Relaxed structures from a DFT study of N on Si's site in Si3N4 (P63/m)

They can include metastable forms, forms that only their symmetry keeps from distorting, and reference structures, such as a clean host or a free molecule. Many lattices were held, and may come from another functional. Learned potentials proposed many of the starting structures, and made any amorphous part.

A supercell with the defect (49 N and 35 Si atoms, charge -1), relaxed in r2SCAN:
84
Lattice="3.8027 -6.5865 -5.8122 3.8027 6.5865 -5.8122 7.6055 0 5.8122" pbc="T T T"
N 9.616 -0.302 -9.533
N 6.596 2.172 -9.455
N 6.219 -1.957 -9.417
Si 5.375 -1.501 -7.969
Si 10.004 -1.252 -8.02
Si 7.392 2.692 -7.989
N 10.001 -0.243 -6.598
Si 9.809 1.489 -6.557
Si 7.796 -2.677 -6.491
N 6.23 -1.942 -6.526
Si 5.204 1.184 -6.526
N 6.6 2.181 -6.538
N 5.18 -4.56 -5.131
Si 3.584 -3.9 -5.105
N 3.795 -2.186 -5.107
N 8.624 -2.18 -5.06
N 11.409 -2.198 -5.087
Si 5.385 -1.514 -5.074
Si 12.994 -1.511 -5.072
Si 10.027 -1.158 -5.101
N 5.205 0.21 -5.087
N 12.804 0.212 -5.081
N 8.978 1.868 -5.105
Si 7.433 2.734 -5.084
N 7.681 4.337 -5.037
N 4.802 4.563 -4.928
N 5.109 5.892 -4.782
Si 5.953 -5.04 -3.688
Si 9.826 1.515 -3.655
N 7.577 -4.445 -3.637
N 10.376 -4.395 -3.64
Si 7.806 -2.704 -3.618
N 6.234 -1.977 -3.631
N 10.012 -0.212 -3.643
Si 5.205 1.148 -3.629
Si 12.791 1.17 -3.629
N 3.8 2.177 -3.638
N 6.597 2.157 -3.639
N 11.415 2.209 -3.622
Si 3.969 3.864 -3.537
N 5.171 -4.636 -2.2
Si 11.195 -3.895 -2.193
N 3.824 -2.199 -2.223
N 8.628 -2.2 -2.178
N 11.394 -2.178 -2.171
Si 5.401 -1.519 -2.164
Si 10.013 -1.148 -2.187
N 5.238 0.206 -2.186
N 12.803 0.226 -2.169
N 9.007 1.983 -2.19
Si 7.402 2.652 -2.199
N 7.615 4.378 -2.173
Si 9.207 5.068 -2.191
Si 2.463 -1.119 -2.142
N 4.799 4.367 -2.131
N 2.509 -0.114 -0.856
Si 2.225 1.497 -0.772
Si 8.977 -5.431 -0.733
N 7.595 -4.401 -0.733
N 10.382 -4.416 -0.743
Si 7.805 -2.679 -0.716
N 6.256 -1.948 -0.728
N 9.997 -0.183 -0.743
Si 5.158 1.142 -0.723
Si 9.839 1.55 -0.726
N 3.806 2.222 -0.712
N 6.587 2.17 -0.74
N 11.438 2.261 -0.668
Si 11.646 3.992 -0.705
N 10.047 4.657 -0.711
N 8.639 -2.196 0.725
Si 5.341 -1.541 0.732
Si 10.019 -1.147 0.713
N 5.254 0.211 0.727
N 8.985 1.985 0.717
Si 7.39 2.667 0.71
N 9.981 -0.215 2.147
Si 7.832 -2.653 2.201
N 6.276 -1.927 2.197
Si 5.195 1.138 2.16
Si 9.799 1.496 2.177
N 5.178 0.203 3.625
N 8.982 2.042 3.598
N 8.659 -2.168 3.658

A supercell with the defect (49 N and 35 Si atoms, charge -1), relaxed in HSE06:
84
Lattice="3.8027 -6.5865 -5.8122 3.8027 6.5865 -5.8122 7.6055 0 5.8122" pbc="T T T"
N 9.605 -0.312 -9.526
N 6.596 2.172 -9.458
N 6.217 -1.959 -9.417
Si 5.372 -1.501 -7.968
Si 10.003 -1.259 -8.006
Si 7.392 2.693 -7.992
N 10.003 -0.243 -6.595
Si 9.811 1.489 -6.559
Si 7.794 -2.674 -6.484
N 6.227 -1.94 -6.527
Si 5.204 1.186 -6.526
N 6.602 2.182 -6.54
N 5.175 -4.568 -5.135
Si 3.582 -3.9 -5.109
N 3.794 -2.186 -5.114
N 8.624 -2.176 -5.055
N 11.408 -2.199 -5.088
Si 5.383 -1.515 -5.075
Si 12.992 -1.514 -5.072
Si 10.028 -1.157 -5.098
N 5.206 0.211 -5.087
N 12.806 0.21 -5.081
N 8.982 1.864 -5.107
Si 7.439 2.73 -5.086
N 7.686 4.33 -5.032
N 4.788 4.582 -4.911
N 5.132 5.871 -4.757
Si 5.951 -5.035 -3.692
Si 9.828 1.518 -3.655
N 7.576 -4.448 -3.637
N 10.374 -4.394 -3.643
Si 7.806 -2.706 -3.617
N 6.234 -1.982 -3.634
N 10.014 -0.209 -3.643
Si 5.206 1.146 -3.629
Si 12.79 1.169 -3.629
N 3.799 2.173 -3.635
N 6.596 2.158 -3.643
N 11.417 2.21 -3.621
Si 3.963 3.858 -3.524
N 5.169 -4.642 -2.202
Si 11.192 -3.892 -2.196
N 3.826 -2.201 -2.233
N 8.628 -2.199 -2.178
N 11.391 -2.176 -2.173
Si 5.402 -1.521 -2.166
Si 2.471 -1.111 -2.152
Si 10.012 -1.145 -2.188
N 5.247 0.205 -2.188
N 12.803 0.227 -2.169
N 9.008 1.985 -2.19
Si 7.401 2.649 -2.2
N 7.614 4.376 -2.173
Si 9.207 5.066 -2.194
N 4.795 4.368 -2.124
N 2.537 -0.099 -0.885
Si 2.23 1.496 -0.781
Si 8.977 -5.433 -0.734
N 7.596 -4.403 -0.735
N 10.38 -4.414 -0.747
Si 7.805 -2.681 -0.717
N 6.255 -1.954 -0.73
N 9.999 -0.179 -0.748
Si 5.149 1.138 -0.725
Si 9.841 1.555 -0.726
N 3.807 2.229 -0.707
N 6.583 2.169 -0.743
N 11.441 2.268 -0.664
Si 11.646 3.999 -0.708
N 10.045 4.656 -0.712
N 8.639 -2.196 0.723
Si 5.342 -1.546 0.73
Si 10.019 -1.147 0.705
N 5.254 0.208 0.726
N 8.985 1.987 0.716
Si 7.388 2.666 0.707
N 9.981 -0.215 2.133
Si 7.835 -2.652 2.201
N 6.277 -1.929 2.196
Si 5.196 1.136 2.158
Si 9.797 1.494 2.178
N 5.179 0.201 3.624
N 8.979 2.048 3.595
N 8.662 -2.162 3.657

A supercell with the defect (49 N and 35 Si atoms, charge -1), relaxed in PBEsol:
84
Lattice="3.8027 -6.5865 -5.8122 3.8027 6.5865 -5.8122 7.6055 0 5.8122" pbc="T T T"
N 9.621 -0.288 -9.546
N 6.583 2.167 -9.455
N 6.233 -1.965 -9.42
Si 5.384 -1.516 -7.971
Si 10.018 -1.23 -8.033
Si 7.376 2.691 -7.989
N 10.006 -0.227 -6.602
Si 9.802 1.506 -6.557
Si 7.816 -2.677 -6.494
N 6.242 -1.95 -6.528
Si 5.194 1.171 -6.525
N 6.586 2.183 -6.535
N 5.172 -4.547 -5.132
Si 3.567 -3.899 -5.104
N 3.795 -2.186 -5.108
N 8.64 -2.178 -5.059
N 11.41 -2.198 -5.086
Si 5.393 -1.532 -5.075
Si 13.002 -1.527 -5.073
Si 10.038 -1.143 -5.105
N 5.201 0.195 -5.087
N 12.797 0.198 -5.082
N 8.966 1.886 -5.105
Si 7.414 2.745 -5.082
N 7.648 4.36 -5.027
N 4.824 4.576 -4.938
N 5.118 5.908 -4.803
Si 5.949 -5.031 -3.687
Si 9.819 1.534 -3.654
N 7.579 -4.449 -3.636
N 10.365 -4.395 -3.638
Si 7.823 -2.71 -3.618
N 6.244 -1.991 -3.63
N 10.016 -0.196 -3.645
Si 5.196 1.134 -3.63
Si 12.78 1.156 -3.629
N 3.802 2.177 -3.643
N 6.583 2.156 -3.64
N 11.415 2.211 -3.62
Si 3.992 3.866 -3.546
N 5.161 -4.627 -2.2
Si 11.181 -3.892 -2.19
N 3.823 -2.201 -2.226
N 8.641 -2.196 -2.176
N 11.396 -2.177 -2.17
Si 5.407 -1.537 -2.164
Si 10.022 -1.134 -2.187
N 5.235 0.19 -2.186
N 12.799 0.213 -2.169
N 8.998 1.995 -2.188
Si 7.386 2.655 -2.197
N 7.617 4.377 -2.166
Si 9.214 5.051 -2.19
Si 2.474 -1.107 -2.136
N 4.818 4.372 -2.135
N 2.526 -0.117 -0.822
Si 2.22 1.506 -0.767
Si 8.967 -5.444 -0.733
N 7.595 -4.4 -0.731
N 10.369 -4.419 -0.743
Si 7.818 -2.68 -0.714
N 6.256 -1.965 -0.722
N 10.003 -0.168 -0.741
Si 5.146 1.127 -0.723
Si 9.834 1.567 -0.725
N 3.805 2.221 -0.714
N 6.571 2.166 -0.74
N 11.44 2.262 -0.665
Si 11.665 3.99 -0.702
N 10.058 4.646 -0.712
N 8.653 -2.191 0.726
Si 5.336 -1.554 0.734
Si 10.03 -1.133 0.715
N 5.261 0.198 0.727
N 8.977 1.997 0.719
Si 7.374 2.67 0.71
Si 7.846 -2.653 2.201
N 6.28 -1.94 2.192
N 9.988 -0.202 2.156
Si 5.19 1.126 2.161
Si 9.795 1.512 2.179
N 5.173 0.189 3.625
N 8.976 2.048 3.604
N 8.673 -2.162 3.658

A supercell with the defect (49 N and 35 Si atoms, charge -1), relaxed in RPBE:
84
Lattice="3.8027 -6.5865 -5.8122 3.8027 6.5865 -5.8122 7.6055 0 5.8122" pbc="T T T"
N 9.623 -0.285 -9.544
N 6.588 2.165 -9.454
N 6.232 -1.962 -9.421
Si 5.385 -1.513 -7.971
Si 10.014 -1.231 -8.035
Si 7.379 2.691 -7.988
N 10.001 -0.228 -6.603
Si 9.802 1.504 -6.556
Si 7.814 -2.677 -6.496
N 6.244 -1.945 -6.529
Si 5.197 1.172 -6.525
N 6.589 2.18 -6.536
N 5.176 -4.544 -5.132
Si 3.571 -3.899 -5.103
N 3.796 -2.184 -5.107
N 8.636 -2.176 -5.061
N 11.409 -2.198 -5.087
Si 5.394 -1.529 -5.075
Si 13.001 -1.524 -5.074
Si 10.035 -1.144 -5.106
N 5.206 0.197 -5.087
N 12.801 0.2 -5.081
N 8.964 1.881 -5.105
Si 7.417 2.747 -5.083
N 7.647 4.362 -5.033
N 4.826 4.562 -4.943
N 5.101 5.915 -4.806
Si 5.95 -5.032 -3.686
Si 9.818 1.531 -3.654
N 7.579 -4.449 -3.635
N 10.369 -4.398 -3.637
Si 7.821 -2.708 -3.619
N 6.246 -1.985 -3.63
N 10.011 -0.198 -3.645
Si 5.2 1.136 -3.63
Si 12.782 1.158 -3.629
N 3.802 2.176 -3.643
N 6.587 2.154 -3.641
N 11.414 2.211 -3.62
Si 3.989 3.867 -3.549
N 5.162 -4.627 -2.199
Si 11.184 -3.895 -2.19
N 3.822 -2.199 -2.224
N 8.638 -2.194 -2.176
N 11.396 -2.178 -2.171
Si 5.407 -1.534 -2.164
Si 10.02 -1.136 -2.187
N 5.238 0.193 -2.186
N 12.803 0.215 -2.17
N 8.997 1.991 -2.188
Si 7.388 2.655 -2.198
N 7.616 4.379 -2.171
Si 9.214 5.055 -2.191
Si 2.47 -1.109 -2.132
N 4.815 4.372 -2.138
N 2.518 -0.123 -0.813
Si 2.221 1.503 -0.765
Si 8.969 -5.442 -0.732
N 7.595 -4.399 -0.73
N 10.375 -4.423 -0.742
Si 7.817 -2.678 -0.714
N 6.258 -1.959 -0.723
N 9.997 -0.171 -0.741
Si 5.151 1.128 -0.722
Si 9.833 1.563 -0.726
N 3.807 2.219 -0.715
N 6.576 2.164 -0.74
N 11.439 2.259 -0.667
Si 11.661 3.987 -0.701
N 10.057 4.649 -0.713
N 8.65 -2.189 0.727
Si 5.335 -1.553 0.733
Si 10.027 -1.134 0.717
N 5.264 0.199 0.727
N 8.976 1.991 0.719
Si 7.377 2.668 0.71
Si 7.844 -2.651 2.202
N 6.281 -1.934 2.192
N 9.982 -0.204 2.159
Si 5.192 1.126 2.161
Si 9.795 1.509 2.179
N 5.176 0.192 3.625
N 8.976 2.042 3.605
N 8.669 -2.16 3.66
